Relaxed structures from a DFT study of randomly placed interstitial O atoms in IrAl (Pm-3m); 2.8 per 100 lattice sites

They can include metastable forms, forms that only their symmetry keeps from distorting, and reference structures, such as a clean host or a free molecule. Many lattices were held, and may come from another functional. Learned potentials proposed many of the starting structures, and made any amorphous part.

A periodic cell (106 Al, 106 Ir and 6 O atoms), relaxed in PBEsol with the lattice free:
218
Lattice="-0.0024 -11.9139 6.1134 3.005 -5.9613 -12.2368 15.0475 2.9845 3.0628" pbc="T T T"
Ir 3.026 -5.933 -11.85
Al 4.565 -7.413 -10.608
Al 10.581 -4.46 -10.637
Ir 3.005 -11.922 -9.116
Ir 3.029 -8.922 -9.1
Ir 6.038 -8.923 -9.111
Ir 6.011 -5.919 -9.073
Ir 3.02 -5.967 -9.039
Ir 9.043 -5.915 -9.003
Ir 12.043 -5.971 -8.946
Al 4.479 -13.439 -7.693
Al 4.527 -10.438 -7.632
Al 7.544 -10.436 -7.643
Al 13.554 -7.451 -7.56
Al 4.542 -7.444 -7.589
Al 7.553 -7.426 -7.6
Al 10.527 -7.444 -7.572
Al 4.477 -4.494 -7.567
Al 13.566 -4.482 -7.554
Al 7.55 -4.438 -7.585
Al 10.606 -4.516 -7.491
Al 16.546 -4.467 -7.529
Ir 5.977 -14.901 -6.276
Ir 6.026 -11.938 -6.162
Ir 9.047 -11.93 -6.159
Ir 2.979 -14.924 -6.134
Ir 3.018 -11.932 -6.12
Ir 12.027 -11.949 -6.13
Ir 9.05 -8.954 -6.093
Ir 12.038 -8.959 -6.09
Ir 15.048 -8.958 -6.075
Ir 3.092 -8.946 -6.118
Ir 6.076 -8.949 -6.105
Ir 3.018 -5.97 -6.071
Ir 6.046 -5.96 -6.062
Ir 3 -2.999 -6.137
Ir 6.032 -2.991 -6.095
Ir 15.044 -2.988 -6.057
Ir 9.036 -5.965 -6.027
Ir 12.056 -5.974 -5.976
Ir 15.05 -5.963 -6.009
Ir 9.049 -2.987 -6.017
Ir 12.065 -2.983 -6.038
Al 7.549 -13.373 -4.746
Al 7.404 -16.421 -4.623
Al 4.527 -16.338 -4.567
Al 4.505 -13.453 -4.639
Al 10.516 -13.517 -4.63
Al 13.532 -13.482 -4.614
Al 4.59 -10.466 -4.621
Al 7.557 -10.466 -4.584
Al 10.534 -10.476 -4.597
Al 13.532 -10.465 -4.6
Al 16.566 -10.458 -4.595
Al 7.551 -7.454 -4.558
Al 10.531 -7.456 -4.551
Al 4.584 -7.43 -4.592
Al 1.508 -4.477 -4.595
Al 4.519 -4.47 -4.583
Al 7.528 -4.454 -4.551
Al 10.526 -1.481 -4.582
Al 13.546 -1.488 -4.586
Al 16.546 -1.508 -4.586
Al 13.536 -7.476 -4.548
Al 16.563 -7.439 -4.541
Al 10.526 -4.461 -4.525
Al 13.528 -4.469 -4.533
Al 16.565 -4.492 -4.528
O 7.577 -14.873 -3.766
Ir 6.036 -11.986 -3.113
Ir 9.07 -11.975 -3.076
Ir 3.025 -11.888 -3.105
Ir 12.048 -11.947 -3.086
Ir 15.027 -11.932 -3.078
Ir 9.071 -8.95 -3.073
Ir 12.026 -8.964 -3.072
Ir 15.035 -8.967 -3.076
Ir 6.152 -8.945 -3.064
Ir 3.033 -5.955 -3.061
Ir 14.981 -5.97 -3.073
Ir 3.032 -2.981 -3.078
Ir 6.004 -2.989 -3.109
Ir 15.042 -2.996 -3.104
Ir 2.911 -14.895 -3.032
Ir 12.123 -14.91 -2.959
Ir 3.398 -8.936 -3.024
Ir 11.989 -5.952 -3.011
Ir 6.033 -5.948 -3.031
Ir 9.012 -5.939 -3.025
Ir 9.013 -2.96 -3.024
Ir 12.01 -2.962 -3.035
Ir 5.691 -14.898 -2.935
Ir 15.045 -14.896 -2.946
Ir 9.386 -14.904 -2.819
Al 7.551 -13.457 -1.552
Al 1.496 -10.46 -1.61
Al 4.591 -10.453 -1.555
Al 7.559 -10.461 -1.599
Al 10.536 -10.453 -1.568
Al 13.531 -10.446 -1.559
Al 13.466 -7.491 -1.576
Al 16.54 -7.515 -1.616
Al 1.587 -7.395 -1.607
Al 1.465 -4.412 -1.553
Al 16.524 -4.414 -1.581
Al 7.421 -1.503 -1.593
Al 13.606 -1.491 -1.612
Al 4.46 -13.383 -1.519
Al 10.62 -13.38 -1.451
Al 13.557 -13.413 -1.51
Al 16.521 -13.374 -1.472
Al 16.546 -10.443 -1.539
Al 4.558 -7.396 -1.497
Al 7.539 -7.431 -1.54
Al 10.504 -7.437 -1.534
Al 4.523 -4.432 -1.504
Al 7.489 -4.415 -1.498
Al 10.495 -4.42 -1.484
Al 13.484 -4.433 -1.541
Al 4.393 -1.555 -1.511
Al 1.5 -1.486 -1.542
Al 10.499 -1.409 -1.53
O 5.841 -0.479 -1.547
O 16.533 -5.974 -0.627
Ir 8.713 0.04 -0.264
Ir 12.36 0.016 -0.176
Ir 3.015 -11.921 -0.086
Ir 6.049 -11.92 -0.149
Ir 9.047 -11.92 -0.056
Ir 2.957 -8.919 -0.082
Ir 6.044 -8.918 -0.072
Ir 9.032 -8.932 -0.055
Ir 15.008 -8.938 -0.065
Ir 15.027 -2.953 -0.112
Ir 15.152 0.053 -0.089
Ir 12.053 -11.915 -0.021
Ir 15.014 -11.924 -0.029
Ir 11.993 -8.959 -0.041
Ir 14.617 -6.016 -0.007
Ir 2.981 -5.902 0.012
Ir 6.012 -5.939 0.001
Ir 8.972 -5.929 0.005
Ir 11.88 -5.949 0.016
Ir 8.995 -2.91 0.017
Ir 12.024 -2.895 -0.008
Ir 2.973 0.011 -0.025
Ir 3.018 -2.955 0.055
Ir 6.015 -2.959 0.106
Ir 5.964 0.043 0.41
O 10.527 0.024 0.815
Al 1.558 -13.437 1.424
Al 4.468 -10.38 1.386
Al 7.547 -10.391 1.401
Al 4.477 -13.433 1.451
Al 7.54 -13.43 1.468
Al 1.554 -10.43 1.454
Al 10.513 -10.441 1.482
Al 13.537 -10.432 1.485
Al 16.533 -10.42 1.456
Al 13.44 -7.518 1.522
Al 1.462 -7.435 1.504
Al 4.482 -7.429 1.46
Al 7.511 -7.429 1.493
Al 10.492 -7.431 1.508
Al 7.526 -4.429 1.547
Al 10.506 -4.419 1.54
Al 13.396 -4.42 1.477
Al 13.583 -1.404 1.543
Al 1.54 -4.385 1.622
Al 4.516 -4.449 1.551
Al 4.483 -1.467 1.639
Al 7.592 -1.399 1.626
Al 13.463 1.383 1.588
Al 10.545 1.601 1.643
Al 10.546 -1.538 1.675
O 15.028 -4.398 2.298
Ir 5.996 -11.858 2.61
Ir 8.989 -11.903 2.929
Ir 15.06 -9.035 2.929
Ir 2.997 -8.926 2.949
Ir 5.986 -8.929 2.899
Ir 15.075 -11.955 2.979
Ir 3.031 -11.908 2.99
Ir 12.024 -11.918 2.964
Ir 11.978 -8.958 2.991
Ir 9.01 -8.923 2.971
Ir 6.014 -5.948 3.035
Ir 15.01 -6.285 3.053
Ir 3.012 -5.951 3.056
Ir 12.012 -5.955 3.067
Ir 9.01 -5.946 3.054
Ir 6.03 -2.968 3.112
Ir 9.025 -2.973 3.114
Ir 12.077 -2.947 3.129
Ir 15.055 -2.591 3.234
Ir 15.088 0.158 3.164
Ir 12.074 0.011 3.262
Al 7.452 -10.385 4.421
Al 13.57 -10.431 4.439
Al 10.494 -10.476 4.54
Al 1.497 -10.443 4.531
Al 4.489 -10.442 4.516
Al 4.518 -7.475 4.508
Al 7.508 -7.469 4.524
Al 10.499 -7.474 4.567
Al 13.476 -7.485 4.556
Al 7.529 -4.476 4.596
Al 10.537 -4.471 4.595
Al 13.565 -4.473 4.603
Al 13.537 -1.413 4.716
Ir 15.124 -8.958 5.72
Ir 6.008 -8.956 5.902
Ir 8.982 -8.969 6.046
Ir 11.985 -8.982 6.004
Ir 12.015 -5.978 6.105
Ir 15.034 -5.99 6.092
O 14.425 -8.975 7.631
Al 13.461 -7.422 7.628

A periodic cell (106 Al, 106 Ir and 6 O atoms), relaxed in PBEsol with the lattice free:
218
Lattice="-3.0343 11.9548 6.0464 3.0445 -5.9713 12.0857 15.1797 2.9854 0.0106" pbc="T T T"
Al 13.676 4.512 1.434
Al 1.434 1.545 1.522
Al 4.546 1.492 1.498
Al 7.652 1.516 1.533
Al 10.661 1.458 1.451
Al 7.578 4.451 1.5
Al 10.614 4.471 1.462
Ir 12.222 2.971 2.646
Ir 3.004 0.01 2.956
Ir 6.084 -0.001 2.978
Ir -0.023 2.995 3.004
Ir 3.011 2.986 2.984
Ir 6.044 2.972 3.019
Ir 9.068 2.958 2.976
Ir 15.159 2.989 3.014
Ir 6.062 5.94 3.007
Ir 9.101 5.9 2.992
Ir 12.158 5.916 2.999
Ir 0.022 5.96 3.043
Ir 3.046 5.966 3.029
Al 1.487 -1.463 4.502
Al 4.476 -1.444 4.454
Al 10.548 1.422 4.543
Al 1.504 1.489 4.497
Al 4.549 1.469 4.485
Al 7.592 1.487 4.541
Al 13.658 1.521 4.527
O 11.485 2.982 4.539
Al 7.598 4.44 4.522
Al 1.52 4.462 4.519
Al 4.548 4.459 4.506
Al 13.651 4.465 4.535
Al -1.498 7.439 4.543
Al 4.552 7.436 4.531
Al 7.584 7.416 4.481
Al 10.685 7.392 4.462
Al 13.644 7.439 4.545
Al 7.54 10.354 4.538
Al 10.698 10.408 4.48
Al 10.54 4.53 4.55
Al 1.522 7.466 4.586
Ir 9.214 8.889 5.699
Ir 3.046 2.972 5.913
Ir 3.026 0.013 6.012
Ir 6.071 -0.03 6.021
Ir -0.016 2.983 6.008
Ir 6.061 2.98 6.007
Ir 15.181 3.015 6.032
Ir 0.01 5.934 6.041
Ir 3.038 5.949 6.028
Ir 6.077 5.953 6.02
Ir 6.033 8.906 5.989
Ir 6.191 11.939 6.036
Ir 9.14 11.855 5.991
Ir 12.131 11.911 6.045
Ir -0.392 12.024 6.045
Ir 9.12 -0.031 6.076
Ir 12.159 0.086 6.086
Ir 15.162 0.06 6.056
Ir 9.042 2.98 6.114
Ir 12.138 5.938 6.066
Ir 9.099 5.979 6.051
Ir -0.084 8.92 6.082
Ir 3.07 8.913 6.05
Ir 12.169 8.93 6.051
O 1.517 11.371 6.077
Ir 3.442 11.99 6.054
Ir 12.208 3.021 6.434
Al 1.511 -1.429 7.546
Al 1.495 1.516 7.509
Al 4.609 1.471 7.474
Al 1.499 4.471 7.515
Al 4.608 4.502 7.486
Al 1.509 7.459 7.537
Al 10.627 13.393 7.465
Al 4.512 -1.457 7.563
Al 10.703 -1.468 7.611
Al 7.591 -1.441 7.639
Al 13.646 -1.388 7.562
Al 7.574 1.49 7.557
Al 10.592 1.506 7.611
Al 13.701 1.535 7.632
Al 7.592 4.483 7.576
Al 10.581 4.504 7.617
Al 13.693 4.531 7.628
Al 7.502 7.394 7.579
Al 4.55 7.468 7.571
Al 10.63 7.473 7.567
Al 13.644 7.46 7.562
O 8.436 8.945 7.583
Al -1.589 10.443 7.56
Al 1.499 10.375 7.609
Al 4.601 10.391 7.578
Al 10.629 10.416 7.565
Al 13.642 10.42 7.564
Al 7.537 10.511 7.585
Ir 3.135 2.994 8.682
Ir 3.047 5.939 9.041
Ir -0.06 8.954 9.049
Ir 9.173 -2.972 9.135
Ir 3.009 -2.91 9.059
Ir 6.009 -2.95 9.126
Ir 6.074 0.017 9.077
Ir 9.108 0.006 9.1
Ir 12.132 0.046 9.106
Ir 3.057 0.074 9.052
Ir 15.171 0.156 9.092
Ir 6.089 2.998 9.076
Ir 9.095 2.989 9.108
Ir 15.2 3.06 9.099
Ir -0.007 5.97 9.051
Ir 6.065 5.968 9.085
Ir 9.111 6.002 9.105
Ir 12.105 5.996 9.106
Ir 15.113 6.008 9.06
Ir 5.971 8.948 9.144
Ir 2.984 8.952 9.052
Ir 12.182 8.962 9.084
Ir 6.08 11.939 9.085
Ir 9.142 11.951 9.075
Ir 12.127 11.95 9.066
Ir 12.156 3.022 9.189
Ir 9.274 8.963 9.44
Al 1.465 7.44 10.515
Al 4.493 -4.408 10.55
Al 7.59 -1.512 10.597
Al 10.639 -1.495 10.598
Al 1.541 -1.419 10.569
Al 4.543 -1.442 10.584
Al 13.645 -1.418 10.59
Al 16.706 -1.415 10.573
Al 1.465 1.477 10.593
Al 4.566 1.539 10.586
Al 7.577 1.505 10.585
Al 10.623 1.514 10.599
Al 13.667 1.546 10.605
O 2.411 3.025 10.587
Al 4.56 4.492 10.615
Al 7.586 4.488 10.597
Al 10.623 4.482 10.608
Al 13.655 4.522 10.617
Al 1.45 4.563 10.587
Al 4.514 7.464 10.595
Al 7.634 7.456 10.589
Al 13.645 7.464 10.616
Al 4.537 10.448 10.582
Al 7.662 10.489 10.593
Al 13.638 10.458 10.591
Al 10.71 7.452 10.696
Al 10.689 10.51 10.675
Ir 15.179 -2.964 11.943
Ir -0.113 8.998 12.043
Ir 2.643 8.984 11.992
Ir 6.067 -2.973 12.107
Ir 9.111 -3.001 12.115
Ir 12.172 -2.979 12.073
Ir 18.12 -2.953 12.051
Ir 3.021 -2.926 12.07
Ir 6.08 0.014 12.093
Ir 9.106 -0.008 12.087
Ir 12.137 0.001 12.085
Ir 3.064 0.061 12.109
Ir 15.183 0.054 12.084
Ir 6.095 3.004 12.104
Ir 9.095 2.966 12.089
Ir 12.147 2.972 12.093
Ir 15.203 3.006 12.114
Ir 0.008 5.997 12.093
Ir 3.037 5.994 12.107
Ir 6.096 6.02 12.109
Ir 9.117 5.95 12.116
Ir 6.468 8.978 12.102
Ir 12.12 5.949 12.157
Ir 15.133 5.972 12.154
Ir 9.263 8.978 12.21
Ir 12.2 8.996 12.162
Ir 3.154 3.019 12.486
O 4.54 8.956 12.731
Al 13.747 7.482 13.55
Al 4.562 -1.477 13.595
Al 7.589 -1.507 13.584
Al 1.539 1.497 13.637
Al 7.588 1.48 13.592
Al 10.624 1.459 13.578
Al 13.676 1.464 13.591
Al 16.718 1.51 13.602
Al 10.589 4.384 13.574
Al 13.684 4.428 13.609
Al 7.59 4.49 13.612
Al 1.503 7.489 13.623
Al 13.686 10.549 13.59
Al 4.618 1.48 13.678
Al 1.523 4.516 13.665
Al 4.622 4.554 13.682
Al 4.574 7.414 13.706
Al 7.671 7.473 13.662
Al 10.659 7.466 13.651
Ir 12.16 2.839 15.009
Ir 9.097 2.933 15.072
Ir 15.232 2.943 15.099
Ir 6.114 2.984 15.139
Ir 12.049 5.591 15.099
Ir 15.26 5.919 15.133
Ir 9.126 5.956 15.109
Ir 0.041 6.061 15.096
O 12.825 7.463 15.108
Ir 12.112 9.353 15.094
Ir 3.104 2.991 15.239
Ir 3.061 6.008 15.181
Ir 6.118 5.993 15.179
Ir 9.163 8.983 15.154
Al 4.588 4.43 16.612
Al 7.658 4.446 16.604
Al 1.484 4.463 16.596
Al 10.665 7.449 16.608
Al 4.562 7.523 16.629
Al 7.687 7.51 16.605
Al 13.727 7.447 16.681

A periodic cell (106 Al, 106 Ir and 6 O atoms), relaxed in PBEsol with the lattice free:
218
Lattice="-0.0218 -5.9659 11.9615 -9.2287 8.9535 5.9988 -12.2734 -8.944 -2.9668" pbc="T T T"
Al -13.812 -7.441 -1.487
Al -10.759 -7.438 -1.442
O -10.749 -3.38 -0.113
Ir -12.407 -8.938 0.008
Ir -15.3 -5.959 0.01
Ir -12.312 -5.936 -0.025
Ir -9.083 -5.843 -0.005
Ir -8.783 -2.875 0.022
Ir -6.029 -2.939 0.014
Al -10.747 -7.426 1.425
Al -13.789 -7.455 1.49
Al -16.81 -4.51 1.529
Al -13.834 -4.484 1.545
Al -10.717 -4.454 1.463
Al -4.631 -4.453 1.517
Al -7.601 -4.446 1.533
Al -4.605 -1.461 1.509
Al -1.629 -1.471 1.523
Al -4.556 1.524 1.489
Al -13.908 -1.429 1.593
Al -10.725 -1.358 1.559
Al -7.583 -1.392 1.564
Ir -9.189 -8.945 2.93
Ir -12.228 -5.956 2.89
Ir -9.178 -5.937 2.947
Ir -12.261 -8.954 2.977
Ir -15.213 -5.993 3.007
Ir -6.146 -5.949 3.011
Ir -3.191 -2.962 3.047
Ir -12.251 -2.942 2.964
Ir -9.188 -2.927 2.964
Ir -6.153 -2.945 3.03
Ir -6.118 0.043 3.021
Ir -3.126 0.008 3.003
Ir -5.996 2.987 2.971
Ir -18.065 -3.014 3.099
Ir -15.262 -2.962 3.053
Ir -18.456 0.012 3.078
Ir -15.376 0.032 3.054
Ir -12.296 0.033 3.066
Ir -9.21 0.085 3.05
Al -10.677 -7.469 4.407
Al -10.689 -4.424 4.42
Al -7.519 4.459 4.396
Al -13.776 -10.434 4.508
Al -10.723 -10.44 4.466
Al -13.766 -7.473 4.471
Al -7.667 -7.461 4.454
Al -16.706 -4.587 4.544
Al -13.757 -4.465 4.475
Al -4.629 -4.456 4.526
Al -7.67 -4.442 4.473
Al -20.131 -1.528 4.458
Al -13.783 -1.494 4.534
Al -10.734 -1.465 4.509
Al -4.629 -1.46 4.53
Al -1.565 -1.499 4.481
Al -7.698 -1.433 4.515
Al -13.838 1.502 4.526
Al -10.786 1.532 4.539
Al -4.546 1.494 4.504
Al -16.842 1.563 4.495
Al -10.839 4.416 4.498
Al -13.825 4.492 4.511
Al -16.841 -1.468 4.585
Al -7.569 1.472 4.558
O -8.514 3 4.619
Ir -12.204 -5.968 5.677
Ir -9.126 -5.959 5.892
Ir -12.262 -11.914 6.003
Ir -15.3 -8.965 6.005
Ir -9.187 -8.954 5.953
Ir -12.231 -8.914 5.974
Ir -15.24 -6.018 6.034
Ir -6.102 -5.955 5.969
Ir -18.231 -3.361 5.987
Ir -15.255 -3.002 6.032
Ir -12.234 -3.017 6.001
Ir -9.186 -2.961 5.974
Ir -6.142 -2.962 5.995
Ir -3.077 -2.976 6.007
O -19.156 -1.529 5.971
Ir -15.3 -0.014 6.021
Ir -12.297 -0.015 6.031
Ir -9.252 0.031 6.047
Ir -6.13 -0.008 6.022
Ir -3.043 -0.015 5.989
Ir -18.294 0.331 5.997
Ir -5.876 2.915 6.026
Ir -15.345 3.014 6.008
Ir -12.428 2.977 6.03
Ir -9.593 5.946 6.045
Ir -12.379 6.002 6.007
O -7.698 5.165 6.056
Ir -9.579 2.96 6.374
Al -7.618 -7.449 7.428
Al -7.622 -4.447 7.439
Al -13.769 -10.406 7.499
Al -10.753 -10.39 7.514
Al -10.619 -7.55 7.478
Al -16.885 -7.488 7.511
Al -13.82 -7.473 7.516
Al -4.593 -7.452 7.468
Al -16.832 -4.562 7.524
Al -13.827 -4.492 7.52
Al -1.528 -4.475 7.489
Al -10.627 -4.39 7.463
Al -4.582 -4.448 7.478
Al -20.067 -1.524 7.532
Al -16.895 -1.517 7.459
Al -13.804 -1.522 7.507
Al -10.769 -1.507 7.523
Al -7.695 -1.459 7.496
Al -4.596 -1.485 7.498
Al -4.537 1.439 7.512
Al -16.831 1.548 7.511
Al -13.857 1.484 7.515
Al -7.702 1.559 7.486
O -11.511 -5.974 7.609
Al -10.894 1.422 7.611
Al -10.968 4.492 7.614
Al -7.745 4.283 7.651
Ir -6.104 -8.935 8.95
Ir -8.855 -5.952 8.947
Ir -6.029 -5.939 8.946
Ir -12.279 -11.916 8.974
Ir -9.212 -11.904 8.972
Ir -15.401 -8.96 8.981
Ir -12.321 -8.875 9.048
Ir -9.139 -8.891 9.013
Ir -18.478 -5.979 9.01
Ir -15.479 -5.976 9.038
Ir -3.052 -5.953 8.974
Ir -18.449 -3.006 8.956
Ir -15.399 -2.981 9.007
Ir -12.325 -3.035 9.024
Ir -9.185 -2.996 8.969
Ir -6.116 -2.969 8.967
Ir -3.041 -2.967 8.974
Ir -15.377 -0.009 8.992
Ir -12.351 -0.027 9.027
Ir -9.256 -0.01 9.009
Ir -6.152 -0.03 8.981
Ir -6.051 2.843 8.983
Ir -9.417 5.932 8.985
Ir -12.409 2.971 9.058
Ir -9.389 2.951 9.126
Ir -12.674 -5.972 9.273
O -10.709 -5.995 9.853
Al -10.738 -10.494 10.402
Al -13.869 -10.441 10.448
Al -7.73 4.445 10.425
Al -7.611 -10.413 10.45
Al -16.976 -7.448 10.503
Al -7.524 -7.396 10.472
Al -4.589 -7.431 10.463
Al -19.984 -4.469 10.495
Al -16.974 -4.463 10.499
Al -1.533 -4.461 10.458
Al -7.622 -4.416 10.501
Al -4.582 -4.44 10.452
Al -16.942 -1.499 10.455
Al -13.872 -1.511 10.49
Al -10.772 -1.5 10.466
Al -7.686 -1.484 10.47
Al -4.617 -1.482 10.451
Al -13.867 1.477 10.505
Al -10.803 1.462 10.536
Al -7.711 1.508 10.45
Al -10.819 4.473 10.528
Al -14.062 -7.458 10.554
Al -13.975 -4.417 10.586
Al -10.774 -4.357 10.585
Al -10.745 -7.602 10.681
Ir -9.233 -2.957 11.901
Ir -3.058 -2.964 11.939
Ir -15.511 -8.928 12.015
Ir -12.736 -8.878 12.003
Ir -18.505 -5.956 12.015
Ir -0.042 -5.959 11.96
Ir -15.512 -5.926 12.044
Ir -9.053 -5.941 12.041
Ir -6.061 -5.901 11.976
Ir -3.079 -5.931 11.96
Ir -18.475 -2.965 11.994
Ir -15.454 -2.954 12.008
Ir -12.368 -2.966 11.986
Ir -6.109 -2.952 11.957
Ir -15.384 0.001 11.968
Ir -12.333 -0.003 11.977
Ir -9.238 -0.003 11.977
Ir -6.186 0 11.968
Ir -12.305 2.984 12.006
Ir -9.244 2.978 12.022
Ir -9.248 5.953 11.982
Ir -12.48 -5.972 12.091
Al -10.824 -4.508 13.403
Al -10.827 -1.468 13.423
Al -16.941 -7.421 13.532
Al -19.987 -4.47 13.517
Al -16.973 -4.464 13.515
Al -13.893 -4.457 13.507
Al -7.652 -4.404 13.491
Al -16.934 -1.461 13.49
Al -13.859 -1.485 13.47
Al -7.683 -1.503 13.475
Al -4.624 -1.473 13.452
Al -10.759 1.484 13.486
Al -7.73 1.47 13.486
Ir -9.381 -2.972 14.676
Ir -15.394 -2.956 14.965
Ir -12.383 -2.975 14.969
Ir -12.317 0.011 14.956
Ir -9.262 -0.031 14.998
Ir -6.18 0.018 14.987
Ir -9.251 2.988 14.988
Al -10.807 1.502 16.459
Al -7.73 1.487 16.484
